Relaxed structures: Fm-3m Li2S(111) on Fm-3m ThO2(111)

1 cell of Li2S(111) on 1 of ThO2(111), with [1-10] along [10-1]; the film is strained by −1.2% and −1.2% in the plane and +0.6% along its normal. The learned potential PET-MAD placed the film on the substrate, for up to three pairs of terminations. DFT then relaxed up to 6 Å on each side of the interface, with the rest of the substrate held and the rest of the film rigid, and the same atoms of each slab alone.

The interface (12 Li, 12 O, 6 S and 6 Th atoms), relaxed in r2SCAN+rVV10:
36
Lattice="3.9524 0 0 -1.9762 3.4229 0 0 0 50.4" pbc="T T F"
O 3.948 0.001 6.624
Th 1.973 1.14 7.36
O -0.001 2.284 8.2
O 1.976 1.141 9.711
Th -0.002 2.282 10.529
O 0 0 11.345
O 0 2.282 12.959
Th 0 0 13.766
O 1.976 1.141 14.573
O 0 0 16.186
Th 1.976 1.141 16.993
O 0 2.282 17.8
O 1.976 1.14 19.415
Th 0.001 2.282 20.22
O 1.976 3.422 21.039
O 0 2.281 22.602
Th -1.976 3.422 23.419
O 1.977 1.139 24.139
Li 1.978 1.137 25.977
S 1.977 3.419 26.708
Li 0.002 2.278 27.547
Li 1.977 3.418 29.167
S 0.001 2.276 30
Li 1.977 1.135 30.825
Li 0.001 2.276 32.463
S 1.977 1.135 33.288
Li 1.977 3.417 34.112
Li 1.977 1.135 35.75
S 1.977 3.417 36.575
Li 0.001 2.276 37.4
Li 1.977 3.417 39.038
S -0.001 2.275 39.844
Li 1.975 1.133 40.681
Li 0.006 2.28 42.291
S 1.979 1.135 43.154
Li 1.979 3.417 43.842

The strained slab of Fm-3m Li2S(111) alone (12 Li and 6 S atoms), relaxed in r2SCAN+rVV10:
18
Lattice="3.9524 0 0 -1.9762 3.4229 0 0 0 32" pbc="T T F"
Li 1.975 1.123 7.096
S 1.978 3.407 7.777
Li 0.006 2.267 8.635
Li 1.979 3.408 10.243
S 0.002 2.268 11.081
Li 1.978 1.128 11.887
Li 0.002 2.269 13.525
S 1.978 1.128 14.35
Li 1.978 3.41 15.174
Li 1.978 1.128 16.812
S 1.978 3.409 17.637
Li 0.001 2.269 18.462
Li 1.978 3.409 20.1
S 0 2.268 20.906
Li 1.976 1.126 21.743
Li 0.007 2.273 23.353
S 1.98 1.128 24.216
Li 1.979 3.41 24.904
